Relaxed structures: Pm-3m KMgF3(100) on P4/nmm NaMgAs(001)

5 cells of KMgF3(100) on 4 of NaMgAs(001), with [02-1] along [100]; the film is strained by −1.1% and −1.1% in the plane and +0.9% along its normal. The learned potential PET-MAD placed the film on the substrate, for up to three pairs of terminations. DFT then relaxed up to 6 Å on each side of the interface, with the rest of the substrate held and the rest of the film rigid, and the same atoms of each slab alone.

The interface (24 As, 75 F, 25 K, 49 Mg and 24 Na atoms), relaxed in r2SCAN+rVV10:
197
Lattice="8.7307 0 0 0 8.7307 0 0 0 53.76" pbc="T T F"
Na 4.359 2.186 7.287
Na 8.724 2.186 7.287
Na 4.359 6.552 7.287
Na 8.724 6.552 7.287
As 2.172 0.003 8.208
As 6.537 0.003 8.208
As 2.172 4.369 8.208
As 6.537 4.369 8.208
Mg 4.353 -0.001 9.765
Mg 8.718 -0.001 9.765
Mg 2.173 2.184 9.767
Mg 6.538 2.184 9.767
Mg 4.353 4.365 9.765
Mg 8.718 4.365 9.765
Mg 2.173 6.549 9.767
Mg 6.538 6.549 9.767
As 4.358 2.185 11.295
As 8.723 2.185 11.295
As 4.358 6.55 11.295
As 8.723 6.55 11.295
Na 2.183 0 12.31
Na 6.548 0 12.31
Na 2.183 4.365 12.31
Na 6.548 4.365 12.31
Na 0 2.183 14.219
Na 4.365 2.183 14.219
Na 0 6.548 14.219
Na 4.365 6.548 14.219
As 2.183 0 15.264
As 6.548 0 15.264
As 2.183 4.365 15.264
As 6.548 4.365 15.264
Mg 0 0 16.806
Mg 4.365 0 16.806
Mg 2.183 2.183 16.806
Mg 6.548 2.183 16.806
Mg 0 4.365 16.806
Mg 4.365 4.365 16.806
Mg 2.183 6.548 16.806
Mg 6.548 6.548 16.806
As 0 2.183 18.349
As 4.365 2.183 18.349
As 0 6.548 18.349
As 4.365 6.548 18.349
Na 2.183 0 19.394
Na 6.548 0 19.394
Na 2.183 4.365 19.394
Na 6.548 4.365 19.394
Na 0 2.183 21.302
Na 4.365 2.183 21.302
Na 0 6.548 21.302
Na 4.365 6.548 21.302
As 6.562 0.017 22.345
As 6.534 4.386 22.339
As 2.159 4.365 22.354
As 2.185 8.713 22.354
Mg 6.569 2.216 23.838
Mg 4.332 4.389 23.845
Mg 4.384 8.709 23.849
Mg 2.156 2.157 23.86
Mg 8.712 4.407 23.94
Mg 6.58 6.572 23.918
Mg 0.019 8.701 23.949
Mg 2.142 6.539 23.975
As 4.376 2.193 25.422
As 8.717 2.197 25.442
As 4.379 6.534 25.436
As 8.702 6.55 25.486
Na 6.704 0.549 26.517
Na 6.079 4.516 26.489
Na 2.048 3.704 26.625
Na 3.03 8.59 26.729
F 5.227 0.394 28.342
Mg 4.404 2.232 28.318
F 2.589 1.364 28.392
F 6.196 3.089 28.384
F 3.511 4.013 28.405
F 1.82 7.555 28.447
F 7.771 8.377 28.45
Mg 0.793 0.499 28.546
F 0.99 4.787 28.456
F 6.961 5.608 28.465
Mg 7.976 3.935 28.589
Mg 2.664 5.799 28.569
Mg 6.105 7.346 28.579
F 0.032 2.221 28.817
F 4.375 6.594 28.813
F 4.402 2.208 30.416
F 0.896 0.392 30.524
K 6.967 1.342 30.505
K 1.82 3.085 30.509
F 7.876 4.037 30.543
K 5.256 4.789 30.504
F 2.563 5.707 30.534
K 0.023 6.585 30.485
F 6.203 7.463 30.535
K 3.508 8.375 30.515
Mg 0.891 0.466 32.514
F 5.252 0.469 32.497
F 2.641 1.352 32.491
F 0.023 2.216 32.493
Mg 4.39 2.215 32.489
F 6.135 3.08 32.496
F 3.525 3.962 32.491
Mg 7.884 3.966 32.522
F 0.898 4.831 32.539
Mg 2.637 5.712 32.518
F 7.002 5.706 32.536
F 4.387 6.581 32.493
F 1.772 7.458 32.536
Mg 6.136 7.45 32.52
F 7.877 8.332 32.534
F 0.895 0.47 34.51
K 7.007 1.343 34.51
F 4.388 2.216 34.51
K 1.768 3.089 34.51
F 7.88 3.962 34.51
K 5.261 4.835 34.51
F 2.641 5.708 34.51
K 0.022 6.581 34.51
F 6.134 7.455 34.51
K 3.514 8.328 34.51
Mg 0.895 0.47 36.503
F 5.261 0.47 36.503
F 2.641 1.343 36.503
F 0.022 2.216 36.503
Mg 4.388 2.216 36.503
F 6.134 3.089 36.503
F 3.514 3.962 36.503
Mg 7.88 3.962 36.503
F 0.895 4.835 36.503
Mg 2.641 5.708 36.503
F 7.007 5.708 36.503
F 4.388 6.581 36.503
F 1.768 7.455 36.503
Mg 6.134 7.455 36.503
F 7.88 8.328 36.503
F 0.895 0.47 38.495
K 7.007 1.343 38.495
F 4.388 2.216 38.495
K 1.768 3.089 38.495
F 7.88 3.962 38.495
K 5.261 4.835 38.495
F 2.641 5.708 38.495
K 0.022 6.581 38.495
F 6.134 7.455 38.495
K 3.514 8.328 38.495
Mg 0.895 0.47 40.488
F 5.261 0.47 40.488
F 2.641 1.343 40.488
F 0.022 2.216 40.488
Mg 4.388 2.216 40.488
F 6.134 3.089 40.488
F 3.514 3.962 40.488
Mg 7.88 3.962 40.488
F 0.895 4.835 40.488
Mg 2.641 5.708 40.488
F 7.007 5.708 40.488
F 4.388 6.581 40.488
F 1.768 7.455 40.488
Mg 6.134 7.455 40.488
F 7.88 8.328 40.488
F 0.894 0.47 42.485
K 7.005 1.341 42.477
F 4.386 2.216 42.485
K 1.767 3.087 42.477
F 7.878 3.962 42.485
K 5.259 4.833 42.477
F 2.64 5.709 42.485
K 0.021 6.579 42.477
F 6.132 7.455 42.485
K 3.513 8.325 42.477
Mg 0.893 0.47 44.49
F 5.26 0.47 44.476
F 2.64 1.342 44.476
F 0.021 2.216 44.476
Mg 4.385 2.216 44.49
F 6.132 3.088 44.476
F 3.514 3.963 44.476
Mg 7.878 3.962 44.49
F 0.894 4.834 44.476
Mg 2.639 5.708 44.49
F 7.006 5.709 44.476
F 4.386 6.58 44.476
F 1.768 7.455 44.476
Mg 6.131 7.455 44.49
F 7.878 8.326 44.476
K 7.007 1.343 46.42
K 1.769 3.089 46.42
K 5.261 4.835 46.42
K 0.023 6.582 46.42
K 3.515 8.328 46.42
F 0.892 0.47 46.484
F 4.384 2.216 46.484
F 7.877 3.962 46.484
F 2.638 5.709 46.484
F 6.13 7.455 46.484

The strained slab of Pm-3m KMgF3(100) alone (75 F, 25 K and 25 Mg atoms), relaxed in r2SCAN+rVV10:
125
Lattice="8.7307 0 0 0 8.7307 0 0 0 32" pbc="T T F"
F 5.255 0.474 6.988
F 2.639 1.348 6.993
F 0.018 2.219 6.988
F 6.131 3.092 6.993
F 3.509 3.964 6.989
F 0.893 4.838 6.99
F 7.002 5.711 6.986
F 4.385 6.585 6.992
F 1.764 7.458 6.986
F 7.877 8.331 6.99
Mg 0.892 0.474 7.106
Mg 4.385 2.22 7.106
Mg 7.878 3.966 7.106
Mg 2.638 5.713 7.106
Mg 6.131 7.458 7.106
K 7.008 1.349 8.998
K 1.769 3.09 9.001
K 5.257 4.841 8.997
K 0.021 6.585 9.001
K 3.517 8.33 8.998
F 0.891 0.472 9.055
F 4.385 2.22 9.054
F 7.878 3.966 9.055
F 2.637 5.713 9.055
F 6.131 7.457 9.055
Mg 0.893 0.473 11.05
F 5.257 0.472 11.039
F 2.639 1.347 11.04
F 0.019 2.219 11.039
F 6.132 3.091 11.04
F 3.512 3.965 11.039
Mg 7.878 3.966 11.049
F 0.893 4.838 11.04
Mg 2.639 5.712 11.05
F 7.004 5.711 11.04
F 4.386 6.584 11.038
F 1.765 7.457 11.04
Mg 6.132 7.458 11.05
F 7.878 8.331 11.04
Mg 4.386 2.219 11.051
F 0.894 0.473 13.041
K 7.006 1.346 13.041
F 4.386 2.219 13.041
K 1.767 3.092 13.041
F 7.879 3.965 13.041
K 5.259 4.838 13.041
F 2.64 5.711 13.041
K 0.021 6.584 13.041
F 6.133 7.457 13.041
K 3.513 8.331 13.041
Mg 0.894 0.473 15.033
F 5.259 0.473 15.033
F 2.64 1.346 15.033
F 0.021 2.219 15.033
Mg 4.386 2.219 15.033
F 6.133 3.092 15.033
F 3.513 3.965 15.033
Mg 7.879 3.965 15.033
F 0.894 4.838 15.033
Mg 2.64 5.711 15.033
F 7.006 5.711 15.033
F 4.386 6.584 15.033
F 1.767 7.457 15.033
Mg 6.133 7.457 15.033
F 7.879 8.331 15.033
F 0.894 0.473 17.026
K 7.006 1.346 17.026
F 4.386 2.219 17.026
K 1.767 3.092 17.026
F 7.879 3.965 17.026
K 5.259 4.838 17.026
F 2.64 5.711 17.026
K 0.021 6.584 17.026
F 6.133 7.457 17.026
K 3.513 8.331 17.026
Mg 0.894 0.473 19.018
F 5.259 0.473 19.018
F 2.64 1.346 19.018
F 0.021 2.219 19.018
Mg 4.386 2.219 19.018
F 6.133 3.092 19.018
F 3.513 3.965 19.018
Mg 7.879 3.965 19.018
F 0.894 4.838 19.018
Mg 2.64 5.711 19.018
F 7.006 5.711 19.018
F 4.386 6.584 19.018
F 1.767 7.457 19.018
Mg 6.133 7.457 19.018
F 7.879 8.331 19.018
F 0.893 0.473 21.016
K 7.004 1.343 21.007
F 4.385 2.219 21.016
K 1.766 3.09 21.007
F 7.877 3.965 21.016
K 5.258 4.836 21.007
F 2.639 5.711 21.016
K 0.02 6.582 21.007
F 6.131 7.458 21.016
K 3.512 8.328 21.007
Mg 0.892 0.473 23.021
F 5.259 0.473 23.007
F 2.639 1.345 23.006
F 0.02 2.219 23.007
Mg 4.384 2.219 23.021
F 6.131 3.091 23.006
F 3.513 3.966 23.007
Mg 7.876 3.965 23.021
F 0.893 4.837 23.006
Mg 2.638 5.711 23.021
F 7.005 5.712 23.007
F 4.385 6.583 23.006
F 1.766 7.458 23.007
Mg 6.13 7.457 23.021
F 7.877 8.329 23.006
F 0.891 0.473 25.014
K 7.006 1.346 24.95
F 4.383 2.219 25.014
K 1.768 3.092 24.95
F 7.875 3.965 25.014
K 5.26 4.838 24.95
F 2.637 5.711 25.014
K 0.022 6.584 24.95
F 6.129 7.458 25.014
K 3.514 8.331 24.95

The interface (24 As, 75 F, 25 K, 49 Mg and 24 Na atoms), relaxed in r2SCAN+rVV10:
197
Lattice="8.7307 0 0 0 8.7307 0 0 0 53.76" pbc="T T F"
Na 4.359 2.186 7.174
Na 8.724 2.186 7.174
Na 4.359 6.552 7.174
Na 8.724 6.552 7.174
As 2.172 0.003 8.095
As 6.537 0.003 8.095
As 2.172 4.369 8.095
As 6.537 4.369 8.095
Mg 4.353 -0.001 9.652
Mg 8.718 -0.001 9.652
Mg 2.173 2.184 9.654
Mg 6.538 2.184 9.654
Mg 4.353 4.365 9.652
Mg 8.718 4.365 9.652
Mg 2.173 6.549 9.654
Mg 6.538 6.549 9.654
As 4.358 2.185 11.182
As 8.723 2.185 11.182
As 4.358 6.55 11.182
As 8.723 6.55 11.182
Na 2.183 0 12.197
Na 6.548 0 12.197
Na 2.183 4.365 12.197
Na 6.548 4.365 12.197
Na 0 2.183 14.105
Na 4.365 2.183 14.105
Na 0 6.548 14.105
Na 4.365 6.548 14.105
As 2.183 0 15.15
As 6.548 0 15.15
As 2.183 4.365 15.15
As 6.548 4.365 15.15
Mg 0 0 16.693
Mg 4.365 0 16.693
Mg 2.183 2.183 16.693
Mg 6.548 2.183 16.693
Mg 0 4.365 16.693
Mg 4.365 4.365 16.693
Mg 2.183 6.548 16.693
Mg 6.548 6.548 16.693
As 0 2.183 18.235
As 4.365 2.183 18.235
As 0 6.548 18.235
As 4.365 6.548 18.235
Na 2.183 0 19.28
Na 6.548 0 19.28
Na 2.183 4.365 19.28
Na 6.548 4.365 19.28
Na 0 2.183 21.189
Na 4.365 2.183 21.189
Na 0 6.548 21.189
Na 4.365 6.548 21.189
As 2.147 0.012 22.229
As 6.545 0.045 22.23
As 2.178 4.345 22.231
As 6.578 4.375 22.232
Mg 4.333 0.035 23.717
Mg 4.391 4.357 23.719
Mg 2.158 6.532 23.718
Mg 6.567 6.59 23.718
Mg 8.706 0.041 23.831
Mg 2.148 2.175 23.83
Mg 6.574 2.216 23.837
Mg 0.017 4.346 23.836
As 4.357 2.2 25.319
As 0.001 6.561 25.319
As 4.361 6.566 25.282
As 8.729 2.19 25.421
Na 6.004 0.131 26.401
Na 2.699 4.284 26.392
Na 6.646 4.934 26.404
Na 2.067 8.239 26.389
F 5.384 0.397 28.588
F 3.315 4.074 28.586
F 6.874 5.571 28.588
F 1.822 7.64 28.586
K 2.575 1.518 28.665
K 6.109 2.958 28.669
K 0.706 4.848 28.668
K 4.347 6.602 28.709
K 7.998 8.382 28.666
F 8.71 2.252 28.769
F 4.346 2.241 30.537
F 8.712 6.611 30.537
Mg 5.242 0.477 30.605
Mg 3.452 4.005 30.605
F 5.199 4.846 30.623
Mg 6.948 5.713 30.605
F 2.585 5.755 30.621
Mg 1.746 7.503 30.605
F 6.108 7.459 30.625
F 3.495 8.368 30.623
F 0.866 0.497 30.686
F 6.965 1.359 30.689
Mg 8.712 2.245 30.684
F 1.729 3.127 30.69
F 7.829 3.992 30.693
F 5.208 0.499 32.617
K 2.611 1.37 32.635
K 6.083 3.117 32.635
F 3.486 3.987 32.617
K 0.855 4.873 32.635
F 6.968 5.748 32.618
K 4.347 6.608 32.632
F 1.725 7.471 32.617
K 7.839 8.345 32.635
F 8.712 2.243 32.654
F 0.855 0.497 34.627
Mg 5.22 0.497 34.627
F 6.966 1.371 34.627
F 4.347 2.244 34.627
Mg 8.712 2.244 34.627
F 1.728 3.117 34.627
Mg 3.474 3.99 34.627
F 7.839 3.99 34.627
F 5.22 4.863 34.627
F 2.601 5.736 34.627
Mg 6.966 5.736 34.627
F 8.712 6.609 34.627
Mg 1.728 7.482 34.627
F 6.093 7.482 34.627
F 3.474 8.355 34.627
F 5.22 0.497 36.619
K 2.601 1.371 36.619
F 8.712 2.244 36.619
K 6.093 3.117 36.619
F 3.474 3.99 36.619
K 0.855 4.863 36.619
F 6.966 5.736 36.619
K 4.347 6.609 36.619
F 1.728 7.482 36.619
K 7.839 8.355 36.619
F 0.855 0.497 38.611
Mg 5.22 0.497 38.611
F 6.966 1.371 38.611
F 4.347 2.244 38.611
Mg 8.712 2.244 38.611
F 1.728 3.117 38.611
Mg 3.474 3.99 38.611
F 7.839 3.99 38.611
F 5.22 4.863 38.611
F 2.601 5.736 38.611
Mg 6.966 5.736 38.611
F 8.712 6.609 38.611
Mg 1.728 7.482 38.611
F 6.093 7.482 38.611
F 3.474 8.355 38.611
F 5.22 0.497 40.604
K 2.601 1.371 40.604
F 8.712 2.244 40.604
K 6.093 3.117 40.604
F 3.474 3.99 40.604
K 0.855 4.863 40.604
F 6.966 5.736 40.604
K 4.347 6.609 40.604
F 1.728 7.482 40.604
K 7.839 8.355 40.604
F 0.851 0.496 42.604
Mg 5.221 0.498 42.596
F 6.965 1.371 42.603
F 4.343 2.242 42.604
Mg 8.713 2.244 42.596
F 1.726 3.117 42.603
Mg 3.474 3.99 42.596
F 7.836 3.989 42.604
F 5.219 4.863 42.603
F 2.597 5.735 42.604
Mg 6.967 5.736 42.596
F 8.711 6.609 42.603
Mg 1.728 7.482 42.596
F 6.09 7.481 42.604
F 3.472 8.355 42.603
F 5.219 0.497 44.588
K 2.599 1.37 44.64
F 8.711 2.244 44.588
K 6.092 3.116 44.64
F 3.473 3.99 44.588
K 0.853 4.862 44.64
F 6.965 5.736 44.588
K 4.346 6.608 44.64
F 1.727 7.482 44.588
K 7.838 8.354 44.64
Mg 5.217 0.498 46.537
Mg 8.709 2.244 46.537
Mg 3.471 3.99 46.537
Mg 6.963 5.736 46.537
Mg 1.725 7.482 46.537
F 6.963 1.371 46.648
F 1.725 3.117 46.648
F 5.217 4.864 46.648
F 8.709 6.61 46.648
F 3.471 8.356 46.648
F 0.848 0.495 46.651
F 4.34 2.242 46.651
F 7.832 3.988 46.651
F 2.594 5.734 46.651
F 6.086 7.48 46.651

The strained slab of Pm-3m KMgF3(100) alone (75 F, 25 K and 25 Mg atoms), relaxed in r2SCAN+rVV10:
125
Lattice="8.7307 0 0 0 8.7307 0 0 0 32" pbc="T T F"
F 5.217 0.513 6.991
F 8.709 2.259 6.991
F 3.47 4.005 6.991
F 6.963 5.751 6.991
F 1.724 7.497 6.991
K 2.599 1.386 7.054
K 6.091 3.131 7.054
K 0.853 4.878 7.054
K 4.346 6.624 7.054
K 7.837 8.37 7.054
F 0.851 0.512 8.998
Mg 5.217 0.512 8.976
F 6.963 1.385 8.998
F 4.343 2.258 8.998
Mg 8.709 2.259 8.976
F 1.724 3.132 8.998
Mg 3.471 4.005 8.976
F 7.836 4.005 8.998
F 5.217 4.878 8.998
F 2.597 5.751 8.998
Mg 6.963 5.751 8.976
F 8.709 6.624 8.998
Mg 1.724 7.497 8.976
F 6.09 7.497 8.998
F 3.471 8.37 8.998
F 5.217 0.512 10.986
K 2.6 1.385 10.995
F 8.709 2.259 10.986
K 6.091 3.132 10.996
F 3.471 4.005 10.986
K 0.854 4.878 10.995
F 6.963 5.751 10.986
K 4.346 6.624 10.995
F 1.725 7.497 10.986
K 7.837 8.37 10.996
F 0.852 0.512 12.986
Mg 5.218 0.512 12.986
F 6.964 1.386 12.986
F 4.345 2.259 12.986
Mg 8.71 2.259 12.986
F 1.725 3.132 12.986
Mg 3.471 4.005 12.986
F 7.837 4.005 12.986
F 5.218 4.878 12.986
F 2.598 5.751 12.986
Mg 6.964 5.751 12.986
F 8.71 6.624 12.986
Mg 1.725 7.497 12.986
F 6.091 7.497 12.986
F 3.471 8.37 12.986
F 5.218 0.512 14.978
K 2.598 1.386 14.978
F 8.71 2.259 14.978
K 6.091 3.132 14.978
F 3.471 4.005 14.978
K 0.852 4.878 14.978
F 6.964 5.751 14.978
K 4.345 6.624 14.978
F 1.725 7.497 14.978
K 7.837 8.37 14.978
F 0.852 0.512 16.971
Mg 5.218 0.512 16.971
F 6.964 1.386 16.971
F 4.345 2.259 16.971
Mg 8.71 2.259 16.971
F 1.725 3.132 16.971
Mg 3.471 4.005 16.971
F 7.837 4.005 16.971
F 5.218 4.878 16.971
F 2.598 5.751 16.971
Mg 6.964 5.751 16.971
F 8.71 6.624 16.971
Mg 1.725 7.497 16.971
F 6.091 7.497 16.971
F 3.471 8.37 16.971
F 5.218 0.512 18.963
K 2.598 1.386 18.963
F 8.71 2.259 18.963
K 6.091 3.132 18.963
F 3.471 4.005 18.963
K 0.852 4.878 18.963
F 6.964 5.751 18.963
K 4.345 6.624 18.963
F 1.725 7.497 18.963
K 7.837 8.37 18.963
F 0.849 0.511 20.963
Mg 5.218 0.513 20.955
F 6.963 1.386 20.962
F 4.341 2.257 20.963
Mg 8.711 2.259 20.955
F 1.724 3.132 20.962
Mg 3.472 4.005 20.955
F 7.833 4.004 20.963
F 5.216 4.878 20.962
F 2.595 5.75 20.963
Mg 6.964 5.752 20.955
F 8.709 6.624 20.962
Mg 1.726 7.498 20.955
F 6.087 7.496 20.963
F 3.47 8.37 20.962
F 5.217 0.512 22.947
F 8.709 2.259 22.947
F 3.47 4.005 22.947
F 6.963 5.751 22.947
F 1.724 7.497 22.947
K 2.597 1.385 22.999
K 6.09 3.131 22.999
K 0.851 4.877 22.999
K 4.343 6.623 22.999
K 7.836 8.369 22.999
Mg 5.215 0.513 24.896
Mg 8.707 2.259 24.896
Mg 3.469 4.005 24.896
Mg 6.961 5.751 24.896
Mg 1.722 7.497 24.896
F 0.845 0.51 25.01
F 6.961 1.386 25.008
F 4.338 2.257 25.01
F 1.722 3.132 25.008
F 7.83 4.003 25.01
F 5.215 4.879 25.008
F 2.592 5.749 25.01
F 8.707 6.625 25.008
F 6.084 7.495 25.01
F 3.469 8.371 25.008
